Relaxed surfaces of BMg2Ga (P-3m1)

Miller indices refer to the conventional cell with roughly a = 3.0 Å, c = 15.1 Å. A slab's termination, or an adsorbate's site, needn't be the most stable one. Unless it was free, the lattice is the bulk crystal's, which may come from another functional.

A (0001) slab (2 B, 2 Ga and 4 Mg atoms), relaxed in RPBE:
8
Lattice="3.1745 0 0 -1.5872 2.7492 0 0 0 26.9807" pbc="T T F"
Mg 0 1.833 6.977
Ga 1.587 0.916 9.397
Mg 0 0 11.803
B 1.587 0.916 13.496
B 0 1.833 13.485
Mg 0 0 15.178
Ga 0 1.833 17.583
Mg 1.587 0.916 20.003

A (0001) slab with Cl added as an adsorbate (8 B, 1 Cl, 8 Ga and 16 Mg atoms), relaxed in RPBE with the first 20 atoms held:
33
Lattice="6.349 0 0 -3.1745 5.4984 0 0 0 26.9807" pbc="T T F"
Mg 0 1.833 5.727
Mg 3.174 1.833 5.727
Mg -1.587 4.582 5.727
Mg 1.587 4.582 5.727
Ga 1.587 0.916 8.147
Ga 4.762 0.916 8.147
Ga 0 3.666 8.147
Ga 3.174 3.666 8.147
Mg 0 0 10.553
Mg 3.174 0 10.553
Mg -1.587 2.749 10.553
Mg 1.587 2.749 10.553
B 1.587 0.916 12.246
B 4.762 0.916 12.246
B 0 1.833 12.235
B 3.174 1.833 12.235
B 0 3.666 12.246
B 3.174 3.666 12.246
B -1.587 4.582 12.235
B 1.587 4.582 12.235
Mg 0 0 13.928
Mg -1.587 2.75 13.941
Mg 1.587 2.75 13.941
Mg 0 5.498 13.941
Ga 0 1.77 16.336
Ga 3.174 1.833 16.299
Ga -1.642 4.614 16.336
Ga 1.642 4.614 16.336
Mg 0 3.666 18.587
Mg 1.643 0.949 18.772
Mg 4.706 0.949 18.772
Mg 3.174 3.601 18.772
Cl 0 0 20.515

A (0001) slab with Cl added as an adsorbate (8 B, 1 Cl, 8 Ga and 16 Mg atoms), relaxed in RPBE with the first 20 atoms held:
33
Lattice="6.349 0 0 -3.1745 5.4984 0 0 0 26.9807" pbc="T T F"
Mg 0 1.833 5.727
Mg 3.174 1.833 5.727
Mg -1.587 4.582 5.727
Mg 1.587 4.582 5.727
Ga 1.587 0.916 8.147
Ga 4.762 0.916 8.147
Ga 0 3.666 8.147
Ga 3.174 3.666 8.147
Mg 0 0 10.553
Mg 3.174 0 10.553
Mg -1.587 2.749 10.553
Mg 1.587 2.749 10.553
B 1.587 0.916 12.246
B 4.762 0.916 12.246
B 0 1.833 12.235
B 3.174 1.833 12.235
B 0 3.666 12.246
B 3.174 3.666 12.246
B -1.587 4.582 12.235
B 1.587 4.582 12.235
Mg 3.174 0 13.887
Mg 0 0.007 13.951
Mg -1.581 2.746 13.951
Mg 1.581 2.746 13.951
Ga 3.174 1.716 16.282
Ga -1.486 4.641 16.282
Ga 1.486 4.641 16.282
Ga 0 1.833 16.416
Mg 3.174 3.666 18.444
Mg 1.651 0.88 18.791
Mg 4.698 0.88 18.791
Mg 0 3.739 18.791
Cl 0 1.833 20.546

A (0001) slab with Cl added as an adsorbate (8 B, 1 Cl, 8 Ga and 16 Mg atoms), relaxed in RPBE with the first 20 atoms held:
33
Lattice="6.349 0 0 -3.1745 5.4984 0 0 0 26.9807" pbc="T T F"
Mg 0 1.833 5.727
Mg 3.174 1.833 5.727
Mg -1.587 4.582 5.727
Mg 1.587 4.582 5.727
Ga 1.587 0.916 8.147
Ga 4.762 0.916 8.147
Ga 0 3.666 8.147
Ga 3.174 3.666 8.147
Mg 0 0 10.553
Mg 3.174 0 10.553
Mg -1.587 2.749 10.553
Mg 1.587 2.749 10.553
B 1.587 0.916 12.246
B 4.762 0.916 12.246
B 0 1.833 12.235
B 3.174 1.833 12.235
B 0 3.666 12.246
B 3.174 3.666 12.246
B -1.587 4.582 12.235
B 1.587 4.582 12.235
Mg 0.005 0.003 13.942
Mg 3.17 0.003 13.942
Mg -1.587 2.749 13.927
Mg 1.587 2.744 13.942
Ga -0.045 1.859 16.332
Ga 3.22 1.859 16.332
Ga -1.587 4.53 16.332
Ga 1.587 4.582 16.379
Mg 1.587 0.916 18.582
Mg 4.762 0.942 18.799
Mg -0.022 3.653 18.799
Mg 3.196 3.653 18.799
Cl 1.587 0.916 20.906

A (0001) slab with OH added as an adsorbate (8 B, 8 Ga, 1 H, 16 Mg and 1 O atoms), relaxed in RPBE with the first 20 atoms held:
34
Lattice="6.349 0 0 -3.1745 5.4984 0 0 0 26.9807" pbc="T T F"
Mg 0 1.833 5.727
Mg 3.174 1.833 5.727
Mg -1.587 4.582 5.727
Mg 1.587 4.582 5.727
Ga 1.587 0.916 8.147
Ga 4.762 0.916 8.147
Ga 0 3.666 8.147
Ga 3.174 3.666 8.147
Mg 0 0 10.553
Mg 3.174 0 10.553
Mg -1.587 2.749 10.553
Mg 1.587 2.749 10.553
B 1.587 0.916 12.246
B 4.762 0.916 12.246
B 0 1.833 12.235
B 3.174 1.833 12.235
B 0 3.666 12.246
B 3.174 3.666 12.246
B -1.587 4.582 12.235
B 1.587 4.582 12.235
Mg -1.585 2.75 13.869
Mg 1.585 2.75 13.869
Mg 0 0.006 13.99
Mg 3.174 0.015 13.994
Ga 1.547 1.341 16.303
Ga 4.802 1.341 16.303
Ga -1.529 4.164 16.317
Ga 1.529 4.164 16.317
Mg 3.174 2.742 18.322
Mg 0 2.765 18.514
Mg 1.66 0.005 18.92
Mg 4.689 0.005 18.92
O 0 1.008 19.722
H 0 1.168 20.682

A (0001) slab with OH added as an adsorbate (8 B, 8 Ga, 1 H, 16 Mg and 1 O atoms), relaxed in RPBE with the first 20 atoms held:
34
Lattice="6.349 0 0 -3.1745 5.4984 0 0 0 26.9807" pbc="T T F"
Mg 0 1.833 5.727
Mg 3.174 1.833 5.727
Mg -1.587 4.582 5.727
Mg 1.587 4.582 5.727
Ga 1.587 0.916 8.147
Ga 4.762 0.916 8.147
Ga 0 3.666 8.147
Ga 3.174 3.666 8.147
Mg 0 0 10.553
Mg 3.174 0 10.553
Mg -1.587 2.749 10.553
Mg 1.587 2.749 10.553
B 1.587 0.916 12.246
B 4.762 0.916 12.246
B 0 1.833 12.235
B 3.174 1.833 12.235
B 0 3.666 12.246
B 3.174 3.666 12.246
B -1.587 4.582 12.235
B 1.587 4.582 12.235
Mg 0.002 0.005 13.942
Mg 3.174 0 13.906
Mg -1.584 2.745 13.942
Mg 1.582 2.748 13.942
Ga 3.155 1.748 16.305
Ga 0 1.833 16.34
Ga -1.504 4.607 16.305
Ga 1.524 4.641 16.305
Mg 3.174 3.666 18.536
Mg 1.621 0.899 18.793
Mg 4.73 0.896 18.793
Mg -0.001 3.703 18.793
O 0 1.833 19.788
H 0 1.833 20.763

A (0001) slab (8 B, 8 Ga and 16 Mg atoms), relaxed in RPBE with the first 20 atoms held:
32
Lattice="6.349 0 0 -3.1745 5.4984 0 0 0 26.9807" pbc="T T F"
Mg 0 1.833 5.727
Mg 3.174 1.833 5.727
Mg -1.587 4.582 5.727
Mg 1.587 4.582 5.727
Ga 1.587 0.916 8.147
Ga 4.762 0.916 8.147
Ga 0 3.666 8.147
Ga 3.174 3.666 8.147
Mg 0 0 10.553
Mg 3.174 0 10.553
Mg -1.587 2.749 10.553
Mg 1.587 2.749 10.553
B 1.587 0.916 12.246
B 4.762 0.916 12.246
B 0 1.833 12.235
B 3.174 1.833 12.235
B 0 3.666 12.246
B 3.174 3.666 12.246
B -1.587 4.582 12.235
B 1.587 4.582 12.235
Mg 1.589 2.75 13.867
Mg 4.76 2.75 13.867
Mg 0 0 13.987
Mg 3.174 0.001 13.988
Ga 1.577 1.346 16.322
Ga 4.772 1.346 16.322
Ga -1.581 4.153 16.324
Ga 1.581 4.153 16.324
Mg 0 2.747 18.498
Mg 3.174 2.748 18.49
Mg -1.587 5.49 18.944
Mg 1.587 5.49 18.944
